Relaxed structures: MgTiO3

In MgTiO3, every Ti atom was replaced by Si or Hf. Each began in the structure of MgTiO3, and the atoms and the lattice relaxed within its symmetry.

MgTiO3 (R3c), relaxed in N12 (VASP):
{"group": "R3c", "cell": {"a": 5.031, "c": 13.66}, "sites": [["Mg", "6a", 0, 0, 0.0009], ["O", "18b", 0.041, 0.347, 0.274], ["Ti", "6a", 0, 0, 0.2156]]}

MgTiO3 (R3c), relaxed in LDA (Quantum ESPRESSO):
{"group": "R3c", "cell": {"a": 5.02, "c": 13.542}, "sites": [["Mg", "6a", 0, 0, 0.0001], ["O", "18b", 0.0441, 0.3478, 0.2749], ["Ti", "6a", 0, 0, 0.2138]]}

MgTiO3 (R3c), relaxed in TPSS (VASP):
{"group": "R3c", "cell": {"a": 5.101, "c": 13.762}, "sites": [["Mg", "6a", 0, 0, 0.5], ["O", "18b", 0.0439, 0.3483, 0.2749], ["Ti", "6a", 0, 0, 0.2137]]}

MgSiO3 (R3c), relaxed in N12 (VASP):
{"group": "R3c", "cell": {"a": 4.789, "c": 12.346}, "sites": [["Mg", "6a", 0, 0, 0.4895], ["O", "18b", 0.0682, 0.3405, 0.2803], ["Si", "6a", 0, 0, 0.208]]}

MgSiO3 (R3c), relaxed in LDA (Quantum ESPRESSO):
{"group": "R3c", "cell": {"a": 4.8, "c": 12.325}, "sites": [["Mg", "6a", 0, 0, 0.0114], ["O", "18b", 0.0076, 0.4027, 0.0525], ["Si", "6a", 0, 0, 0.2925]]}

MgSiO3 (R3c), relaxed in TPSS (VASP):
{"group": "R3c", "cell": {"a": 4.86, "c": 12.45}, "sites": [["Mg", "6a", 0, 0, 0.0125], ["O", "18b", 0.0074, 0.4039, 0.0523], ["Si", "6a", 0, 0, 0.2922]]}

MgHfO3 (R3c), relaxed in r2SCAN (our DFT code):
{"group": "R3c", "cell": {"a": 5.262, "c": 14.208}, "sites": [["Hf", "6a", 0, 0, 0.2882], ["Mg", "6a", 0, 0, 0.4989], ["O", "18b", 0.0061, 0.3049, 0.3915]]}

MgHfO3 (R3c), relaxed in N12 (VASP):
{"group": "R3c", "cell": {"a": 5.206, "c": 14.059}, "sites": [["Hf", "6a", 0, 0, 0.288], ["Mg", "6a", 0, 0, 0.4995], ["O", "18b", 0.0075, 0.3059, 0.3914]]}

MgHfO3 (R3c), relaxed in LDA (Quantum ESPRESSO):
{"group": "R3c", "cell": {"a": 5.212, "c": 14.024}, "sites": [["Hf", "6a", 0, 0, 0.2117], ["Mg", "6a", 0, 0, 0.001], ["O", "18b", 0.0349, 0.3633, 0.2752]]}

MgHfO3 (R3c), relaxed in TPSS (VASP):
{"group": "R3c", "cell": {"a": 5.282, "c": 14.222}, "sites": [["Hf", "6a", 0, 0, 0.2885], ["Mg", "6a", 0, 0, 0.4994], ["O", "18b", 0.0075, 0.3049, 0.3912]]}

MgHfO3 (R3c), held on the lattice of MgTiO3, relaxed in r2SCAN (our DFT code):
{"group": "R3c", "cell": {"a": 5.069, "c": 13.74}, "sites": [["Hf", "6a", 0, 0, 0.2145], ["Mg", "6a", 0, 0, 0.0035], ["O", "18b", 0.0087, 0.3054, 0.6068]]}

MgHfO3 (R3c), held on the lattice of MgTiO3, relaxed in PBEsol (our DFT code):
{"group": "R3c", "cell": {"a": 5.07, "c": 13.694}, "sites": [["Hf", "6a", 0, 0, 0.2852], ["Mg", "6a", 0, 0, 0.497], ["O", "18b", 0.0371, 0.3625, 0.0598]]}

MgHfO3 (R3c), held on the lattice of MgTiO3, relaxed in N12 (VASP):
{"group": "R3c", "cell": {"a": 5.031, "c": 13.66}, "sites": [["Hf", "6a", 0, 0, 0.2142], ["Mg", "6a", 0, 0, 0.0028], ["O", "18b", 0.0059, 0.3042, 0.6071]]}

MgHfO3 (R3c), held on the lattice of MgTiO3, relaxed in LDA (Quantum ESPRESSO):
{"group": "R3c", "cell": {"a": 5.02, "c": 13.542}, "sites": [["Hf", "6a", 0, 0, 0.2149], ["Mg", "6a", 0, 0, 0.0034], ["O", "18b", 0.0109, 0.3052, 0.6067]]}

MgHfO3 (R3c), held on the lattice of MgTiO3, relaxed in TPSS (VASP):
{"group": "R3c", "cell": {"a": 5.101, "c": 13.762}, "sites": [["Hf", "6a", 0, 0, 0.2857], ["Mg", "6a", 0, 0, 0.4973], ["O", "18b", 0.0364, 0.3629, 0.0596]]}
